Relaxed structures from a DFT study of the bcc Mo(110) / 1 atomic plane of rock-salt TiN(001) / bcc Mo(110) junction

They can include metastable forms and reference structures, such as a clean host or a free molecule. Learned potentials proposed many of the starting structures, and made any amorphous part.

The stack (Mo70N5Ti5), relaxed in r2SCAN under constraints:
80
Lattice="4.344 0 0 -2.172 10.8041 0 0 0 36" pbc="T T F"
Mo 2.172 0 6.5
Mo 0 1.543 6.5
Mo 2.172 3.087 6.5
Mo 0 4.63 6.5
Mo 2.172 6.174 6.5
Mo 0 7.717 6.5
Mo 2.172 9.261 6.5
Mo 0 0 8.774
Mo 2.172 1.543 8.774
Mo 0 3.087 8.774
Mo 2.172 4.63 8.774
Mo 0 6.174 8.774
Mo 2.172 7.717 8.774
Mo 0 9.261 8.774
Mo 2.176 0.016 11.021
Mo -0.001 1.57 11.048
Mo 0 7.699 11.018
Mo 2.173 9.26 11
Mo 2.171 3.102 11.083
Mo -0.001 4.624 11.098
Mo 2.172 6.157 11.07
Mo 0.013 0.024 13.225
Mo 2.168 7.687 13.243
Mo 0.002 9.259 13.195
Mo 2.167 1.576 13.334
Mo -0.013 3.108 13.422
Mo 2.165 4.632 13.444
Mo -0.005 6.159 13.377
Mo 2.162 9.325 15.36
Mo 0.01 10.758 15.406
Mo 0.008 7.813 15.458
Mo -0.012 1.429 15.662
Mo 2.154 6.331 15.709
Mo 2.151 3.002 15.794
Mo -0.021 4.663 15.754
N -1.444 10.51 16.9
Ti -0.065 6.724 17.923
N 2.113 6.803 17.95
Ti 1.996 8.834 17.947
Ti 1.991 0.746 18.011
N 2.113 2.776 18.002
Ti -0.065 2.856 18.028
N -0.036 4.79 17.976
Ti 2.129 4.79 17.976
N 0.729 9.873 19.056
Mo 2.153 3.246 20.242
Mo -0.02 4.915 20.197
Mo 2.151 6.575 20.159
Mo -0.012 8.149 20.287
Mo 0.01 1.764 20.493
Mo 2.184 9.624 20.55
Mo 2.162 0.251 20.596
Mo 2.165 4.945 22.506
Mo -0.013 6.468 22.53
Mo -0.006 3.416 22.575
Mo 2.168 7.999 22.618
Mo 2.169 1.891 22.709
Mo 0.013 9.551 22.729
Mo 0.003 0.317 22.758
Mo 0 1.876 24.934
Mo 2.171 3.417 24.882
Mo -0.001 4.95 24.853
Mo 2.17 6.472 24.869
Mo 0 8.004 24.903
Mo 2.176 9.558 24.931
Mo 2.174 0.314 24.953
Mo 0.001 0.314 27.177
Mo 2.173 1.857 27.177
Mo 0.001 3.401 27.177
Mo 2.173 4.944 27.177
Mo 0.001 6.487 27.177
Mo 2.173 8.031 27.177
Mo 0.001 9.574 27.177
Mo 2.173 0.314 29.451
Mo 0.001 1.857 29.451
Mo 2.173 3.401 29.451
Mo 0.001 4.944 29.451
Mo 2.173 6.487 29.451
Mo 0.001 8.031 29.451
Mo 2.173 9.574 29.451

The stack (Mo70N5Ti5), relaxed in r2SCAN under constraints:
80
Lattice="4.344 0 0 -2.172 10.8041 0 0 0 36" pbc="T T F"
Mo 2.172 0 6.5
Mo 0 1.543 6.5
Mo 2.172 3.087 6.5
Mo 0 4.63 6.5
Mo 2.172 6.174 6.5
Mo 0 7.717 6.5
Mo 2.172 9.261 6.5
Mo 0 0 8.774
Mo 2.172 1.543 8.774
Mo 0 3.087 8.774
Mo 2.172 4.63 8.774
Mo 0 6.174 8.774
Mo 2.172 7.717 8.774
Mo 0 9.261 8.774
Mo 2.172 3.062 11.043
Mo -0.006 4.618 11.017
Mo 2.17 6.177 11.004
Mo 0 7.736 11.023
Mo 2.174 0.003 11.097
Mo 0.002 1.526 11.077
Mo 2.174 9.275 11.075
Mo 2.151 4.61 13.22
Mo -0.005 6.184 13.203
Mo 0.002 3.053 13.317
Mo 2.178 7.748 13.258
Mo 2.186 1.519 13.406
Mo 0.008 9.272 13.389
Mo -2.159 10.8 13.441
Mo -0.032 4.683 15.378
Mo 2.176 6.12 15.392
Mo 0.004 7.621 15.497
Mo 2.177 3.206 15.619
Mo 2.206 9.107 15.732
Mo 0.03 1.626 15.759
Mo 0.04 10.779 15.752
N 1.389 4.903 16.879
Ti 2.253 1.836 17.974
N 0.081 1.893 17.974
Ti 0.084 3.89 17.977
Ti 2.252 6.587 17.976
N 2.252 8.671 17.975
Ti 0.08 8.754 17.974
Ti -2.092 10.694 17.974
N 0.08 10.703 17.975
N 3.118 4.903 19.073
Mo 0.133 1.623 20.191
Mo 2.297 9.106 20.216
Mo 0.122 10.778 20.196
Mo 2.327 3.205 20.327
Mo 0.158 7.619 20.452
Mo 0.194 4.681 20.576
Mo 2.329 6.117 20.561
Mo 2.319 1.516 22.543
Mo -2.023 10.797 22.506
Mo 0.16 3.05 22.633
Mo 0.151 9.268 22.56
Mo 2.353 4.606 22.731
Mo 0.166 6.181 22.747
Mo 2.327 7.746 22.691
Mo 0.159 1.521 24.872
Mo 2.335 3.057 24.906
Mo 0.167 4.612 24.933
Mo 2.335 6.173 24.946
Mo 0.161 7.731 24.926
Mo 2.331 9.27 24.874
Mo 0.159 10.803 24.851
Mo 2.333 1.538 27.174
Mo 0.161 3.081 27.174
Mo 2.333 4.625 27.174
Mo 0.161 6.168 27.174
Mo 2.333 7.712 27.174
Mo 0.161 9.255 27.174
Mo -2.011 10.799 27.174
Mo 0.161 1.538 29.448
Mo 2.333 3.081 29.448
Mo 0.161 4.625 29.448
Mo 2.333 6.168 29.448
Mo 0.161 7.712 29.448
Mo 2.333 9.255 29.448
Mo 0.161 10.799 29.448

The stack (Mo68N5Ti5), relaxed in r2SCAN under constraints:
78
Lattice="4.344 0 0 -2.172 10.8041 0 0 0 36" pbc="T T F"
Mo 2.172 0 6.5
Mo 0 1.543 6.5
Mo 2.172 3.087 6.5
Mo 0 4.63 6.5
Mo 2.172 6.174 6.5
Mo 0 7.717 6.5
Mo 2.172 9.261 6.5
Mo 0 0 8.774
Mo 2.172 1.543 8.774
Mo 0 3.087 8.774
Mo 2.172 4.63 8.774
Mo 0 6.174 8.774
Mo 2.172 7.717 8.774
Mo 0 9.261 8.774
Mo 2.172 0.008 11.011
Mo 0 1.566 11.044
Mo 0 7.707 11.039
Mo 2.172 9.253 10.986
Mo 2.172 3.091 11.085
Mo 0 4.629 11.086
Mo 2.171 6.16 11.074
Mo 0 0.047 13.188
Mo 0.001 9.278 13.227
Mo 2.172 7.697 13.263
Mo 2.17 1.554 13.364
Mo -0.001 3.092 13.37
Mo 2.172 4.611 13.407
Mo 0 6.171 13.368
Mo 2.171 9.477 15.253
Mo 0 7.983 15.517
Mo 0 1.403 15.64
Mo 2.171 2.877 15.639
Mo 2.172 6.256 15.649
Mo -0.001 4.603 15.716
N 2.173 10.609 16.994
Ti -0.001 10.612 17.397
N 0 8.602 17.644
Ti 2.171 8.596 17.676
Ti 0 6.546 17.776
N 2.172 6.546 17.776
N 0 4.491 17.909
Ti 2.173 4.496 17.877
Ti 0.001 2.48 18.156
N 2.17 2.483 18.559
Mo 0 8.489 19.837
Mo 2.172 0.885 19.913
Mo 2.171 6.836 19.904
Mo 2.172 10.216 19.914
Mo 0 5.109 20.036
Mo 2.172 3.615 20.3
Mo 2.172 8.482 22.146
Mo 0.001 0.735 22.189
Mo -0.001 6.921 22.185
Mo 0 10.001 22.183
Mo -0.002 3.814 22.326
Mo 2.171 5.395 22.29
Mo 2.171 2.242 22.365
Mo 2.171 0.723 24.509
Mo -0.001 2.28 24.543
Mo -0.001 5.385 24.514
Mo 2.172 6.932 24.479
Mo -0.001 8.463 24.467
Mo 2.171 10.001 24.468
Mo 2.171 3.839 24.567
Mo -0.001 0.745 26.779
Mo 2.171 2.288 26.779
Mo -0.001 3.832 26.779
Mo 2.171 5.375 26.779
Mo -0.001 6.919 26.779
Mo 2.171 8.462 26.779
Mo -0.001 10.005 26.779
Mo 2.171 0.745 29.053
Mo -0.001 2.288 29.053
Mo 2.171 3.832 29.053
Mo -0.001 5.375 29.053
Mo 2.171 6.919 29.053
Mo -0.001 8.462 29.053
Mo 2.171 10.005 29.053

The stack (Mo70N5Ti5), relaxed in r2SCAN under constraints:
80
Lattice="4.344 0 0 -2.172 10.8041 0 0 0 36" pbc="T T F"
Mo 2.172 0 6.5
Mo 0 1.543 6.5
Mo 2.172 3.087 6.5
Mo 0 4.63 6.5
Mo 2.172 6.174 6.5
Mo 0 7.717 6.5
Mo 2.172 9.261 6.5
Mo 0 0 8.774
Mo 2.172 1.543 8.774
Mo 0 3.087 8.774
Mo 2.172 4.63 8.774
Mo 0 6.174 8.774
Mo 2.172 7.717 8.774
Mo 0 9.261 8.774
Mo 2.173 3.06 11.048
Mo -0.005 4.613 11.019
Mo 2.172 6.174 11.001
Mo 0 7.735 11.017
Mo 2.174 0.005 11.1
Mo 0.001 1.526 11.085
Mo 2.172 9.275 11.073
Mo 2.159 4.606 13.219
Mo 0 6.175 13.197
Mo 2.182 7.748 13.244
Mo 0.008 3.05 13.331
Mo 2.183 1.518 13.422
Mo 0.006 9.273 13.38
Mo -2.166 10.798 13.451
Mo -0.012 4.68 15.394
Mo 2.193 6.129 15.378
Mo -0.001 7.63 15.448
Mo 2.185 3.185 15.645
Mo 2.188 9.097 15.718
Mo 0.009 1.621 15.794
Mo 0.01 10.755 15.774
N 1.503 4.889 16.834
N 0.021 1.837 17.994
Ti 2.203 1.769 18.011
Ti 0.314 3.82 17.97
Ti 2.292 6.558 18.014
Ti 0.068 8.62 18.002
N 2.211 8.6 18.022
N -0.001 10.612 17.993
Ti 2.178 10.623 17.992
N 0.421 6.472 18.929
Mo -0.089 1.653 20.196
Mo -0.087 10.781 20.22
Mo 2.061 9.183 20.31
Mo 2.025 3.213 20.371
Mo -0.238 4.78 20.381
Mo -0.218 7.679 20.527
Mo 1.902 6.2 20.578
Mo 4.202 0.053 22.537
Mo 2.027 1.583 22.538
Mo -0.166 3.114 22.62
Mo -0.159 9.337 22.632
Mo 1.981 4.649 22.683
Mo -0.203 6.203 22.73
Mo 1.986 7.786 22.702
Mo 2.016 0.05 24.864
Mo -0.159 1.58 24.865
Mo 2.009 3.111 24.901
Mo -0.174 4.659 24.925
Mo 1.994 6.212 24.93
Mo -0.172 7.773 24.93
Mo 2.011 9.322 24.903
Mo 4.179 0.044 27.176
Mo 2.007 1.588 27.176
Mo -0.165 3.131 27.176
Mo 2.007 4.674 27.176
Mo -0.165 6.218 27.176
Mo 2.007 7.761 27.176
Mo -0.165 9.305 27.176
Mo 2.007 0.044 29.45
Mo -0.165 1.588 29.45
Mo 2.007 3.131 29.45
Mo -0.165 4.674 29.45
Mo 2.007 6.218 29.45
Mo -0.165 7.761 29.45
Mo 2.007 9.305 29.45

The stack (Mo69N5Ti5), relaxed in r2SCAN under constraints:
79
Lattice="4.344 0 0 -2.172 10.8041 0 0 0 36" pbc="T T F"
Mo 2.172 0 6.5
Mo 0 1.543 6.5
Mo 2.172 3.087 6.5
Mo 0 4.63 6.5
Mo 2.172 6.174 6.5
Mo 0 7.717 6.5
Mo 2.172 9.261 6.5
Mo 0 0 8.774
Mo 2.172 1.543 8.774
Mo 0 3.087 8.774
Mo 2.172 4.63 8.774
Mo 0 6.174 8.774
Mo 2.172 7.717 8.774
Mo 0 9.261 8.774
Mo 2.172 6.155 11.016
Mo 0 7.714 10.998
Mo 2.172 9.278 11.023
Mo 2.172 0.021 11.061
Mo 0 1.55 11.088
Mo 2.172 3.078 11.091
Mo 0 4.607 11.061
Mo 0.001 6.135 13.228
Mo 2.172 7.72 13.189
Mo 0 9.308 13.24
Mo 0 0.005 13.366
Mo 2.171 1.547 13.425
Mo 0.001 3.069 13.426
Mo 2.171 4.611 13.354
Mo 0 7.769 15.209
Mo 2.172 6.333 15.49
Mo -0.001 10.671 15.596
Mo 2.172 3.12 15.743
Mo 0 4.77 15.658
Mo 2.172 9.148 15.664
Mo -0.001 1.426 15.757
Ti -0.002 7.276 17.73
N 2.171 7.321 17.74
N -0.001 5.248 17.838
Ti 2.171 5.222 17.832
Ti -0.001 3.201 17.892
N 2.171 3.202 17.908
N 0 1.156 18.027
Ti 2.172 1.157 17.975
Ti 2.171 9.955 18.309
N -0.001 9.922 18.764
Mo -0.001 5.139 20.008
Mo 2.172 6.937 19.998
Mo 2.171 3.512 20.055
Mo 0 1.785 20.176
Mo -0.001 8.408 20.216
Mo 2.172 0.328 20.446
Mo -0.001 3.6 22.342
Mo 2.171 5.165 22.303
Mo 0 6.675 22.346
Mo 2.171 2.083 22.449
Mo 2.173 8.224 22.394
Mo -0.002 0.507 22.491
Mo -0.001 9.743 22.544
Mo 2.172 3.615 24.645
Mo -0.002 5.144 24.626
Mo 2.171 6.682 24.637
Mo 2.171 0.526 24.732
Mo -0.001 2.069 24.68
Mo -0.001 8.208 24.694
Mo 2.171 9.763 24.71
Mo -0.001 0.513 26.948
Mo 2.171 2.057 26.948
Mo -0.001 3.6 26.948
Mo 2.171 5.144 26.948
Mo -0.001 6.687 26.948
Mo 2.171 8.231 26.948
Mo -0.001 9.774 26.948
Mo 2.171 0.513 29.222
Mo -0.001 2.057 29.222
Mo 2.171 3.6 29.222
Mo -0.001 5.144 29.222
Mo 2.171 6.687 29.222
Mo -0.001 8.231 29.222
Mo 2.171 9.774 29.222

The stack (Mo69N5Ti5), relaxed in r2SCAN under constraints:
79
Lattice="4.344 0 0 -2.172 10.8041 0 0 0 36" pbc="T T F"
Mo 2.172 0 6.5
Mo 0 1.543 6.5
Mo 2.172 3.087 6.5
Mo 0 4.63 6.5
Mo 2.172 6.174 6.5
Mo 0 7.717 6.5
Mo 2.172 9.261 6.5
Mo 0 0 8.774
Mo 2.172 1.543 8.774
Mo 0 3.087 8.774
Mo 2.172 4.63 8.774
Mo 0 6.174 8.774
Mo 2.172 7.717 8.774
Mo 0 9.261 8.774
Mo 0.001 1.544 11.005
Mo 2.172 3.103 11.022
Mo 2.174 9.236 11.046
Mo -0.003 10.788 11.02
Mo 0 4.643 11.071
Mo 2.173 6.177 11.092
Mo 0.001 7.7 11.08
Mo 2.176 1.547 13.209
Mo 2.16 10.79 13.227
Mo 0.008 3.111 13.262
Mo 0.007 9.224 13.315
Mo 2.175 4.64 13.37
Mo 0.003 6.166 13.435
Mo 2.182 7.696 13.413
Mo 2.156 0.044 15.369
Mo 2.17 2.989 15.448
Mo 0.024 1.494 15.453
Mo 2.183 9.364 15.632
Mo 0.008 4.465 15.685
Mo 2.179 6.119 15.754
Mo 0.007 7.791 15.769
N 3.61 0.29 16.875
Ti 0.007 5.975 17.946
Ti 0.195 9.999 17.92
Ti 2.157 3.95 17.976
N 2.176 5.976 17.95
Ti 2.212 7.948 17.971
N 0.04 7.999 17.95
N -0.011 3.921 18.052
Ti -0.003 1.889 18.221
N 2.057 1.889 18.796
Mo 2.176 6.221 20.145
Mo 0.008 7.849 20.116
Mo -0.003 4.506 20.234
Mo 2.171 9.582 20.237
Mo 2.136 0.293 20.253
Mo 2.165 3.035 20.474
Mo -0.002 6.287 22.429
Mo 2.17 7.84 22.42
Mo -0.008 0.109 22.488
Mo -0.006 3.193 22.545
Mo 2.167 4.766 22.518
Mo -0.002 9.366 22.473
Mo 2.164 1.628 22.586
Mo 2.169 6.296 24.724
Mo -0.005 7.826 24.726
Mo 2.169 9.369 24.737
Mo 2.166 0.097 24.774
Mo -0.006 1.651 24.78
Mo 2.167 3.209 24.8
Mo -0.004 4.75 24.757
Mo -0.005 0.115 27.029
Mo 2.167 1.658 27.029
Mo -0.005 3.202 27.029
Mo 2.167 4.745 27.029
Mo -0.005 6.288 27.029
Mo 2.167 7.832 27.029
Mo -0.005 9.375 27.029
Mo 2.167 0.115 29.303
Mo -0.005 1.658 29.303
Mo 2.167 3.202 29.303
Mo -0.005 4.745 29.303
Mo 2.167 6.288 29.303
Mo -0.005 7.832 29.303
Mo 2.167 9.375 29.303

One of the parted halves (Mo35N5Ti5), relaxed in r2SCAN with the first 14 atoms held:
45
Lattice="4.344 0 0 -2.172 10.8041 0 0 0 36" pbc="T T F"
Mo 2.172 0 6.5
Mo 0 1.543 6.5
Mo 2.172 3.087 6.5
Mo 0 4.63 6.5
Mo 2.172 6.174 6.5
Mo 0 7.717 6.5
Mo 2.172 9.261 6.5
Mo 0 0 8.774
Mo 2.172 1.543 8.774
Mo 0 3.087 8.774
Mo 2.172 4.63 8.774
Mo 0 6.174 8.774
Mo 2.172 7.717 8.774
Mo 0 9.261 8.774
Mo 2.173 0.004 10.985
Mo 0.001 1.571 11.012
Mo 2.174 9.239 11.014
Mo 2.174 3.121 11.072
Mo 0.002 4.645 11.107
Mo 2.174 6.165 11.105
Mo 0.001 7.689 11.069
Mo 0.002 0.009 13.154
Mo 2.175 1.623 13.212
Mo 0.003 9.197 13.212
Mo 0.004 3.128 13.38
Mo 2.174 7.69 13.376
Mo 2.174 4.652 13.468
Mo 0.004 6.167 13.463
Mo 2.176 0.012 15.123
Mo 0.004 1.41 15.521
Mo 2.176 9.421 15.515
Mo 0.004 7.893 15.739
Mo 2.176 2.933 15.757
Mo 0.004 4.576 15.832
Mo 2.176 6.261 15.826
N -2.168 10.784 17.533
Ti 0.004 10.729 17.573
Ti 0.006 2.378 17.866
Ti 2.176 8.501 17.867
N 2.175 2.335 17.973
Ti 2.177 4.4 17.973
Ti 0.004 6.483 17.971
N 0.004 8.562 17.987
N 0.004 4.397 18.079
N 2.177 6.464 18.083

One of the parted halves (Mo35), relaxed in r2SCAN with the first 14 atoms held:
35
Lattice="4.344 0 0 -2.172 10.8041 0 0 0 36" pbc="T T F"
Mo 0.001 0.314 27.177
Mo 2.173 1.857 27.177
Mo 0.001 3.401 27.177
Mo 2.173 4.944 27.177
Mo 0.001 6.487 27.177
Mo 2.173 8.031 27.177
Mo 0.001 9.574 27.177
Mo 2.173 0.314 29.451
Mo 0.001 1.857 29.451
Mo 2.173 3.401 29.451
Mo 0.001 4.944 29.451
Mo 2.173 6.487 29.451
Mo 0.001 8.031 29.451
Mo 2.173 9.574 29.451
Mo 2.174 0.317 20.446
Mo 0.001 1.86 20.445
Mo 2.174 3.404 20.446
Mo 0.002 4.948 20.445
Mo 2.174 6.491 20.445
Mo 0.002 8.034 20.446
Mo 2.174 9.578 20.445
Mo 0.002 0.316 22.635
Mo 2.174 1.859 22.635
Mo 0.001 3.402 22.634
Mo 2.174 4.946 22.635
Mo 0.002 6.489 22.635
Mo 2.173 8.033 22.634
Mo 0.001 9.576 22.635
Mo 2.173 0.315 24.907
Mo 0.001 1.858 24.907
Mo 2.173 3.402 24.907
Mo 0.001 4.945 24.907
Mo 2.173 6.489 24.907
Mo 0.001 8.032 24.907
Mo 2.173 9.576 24.907
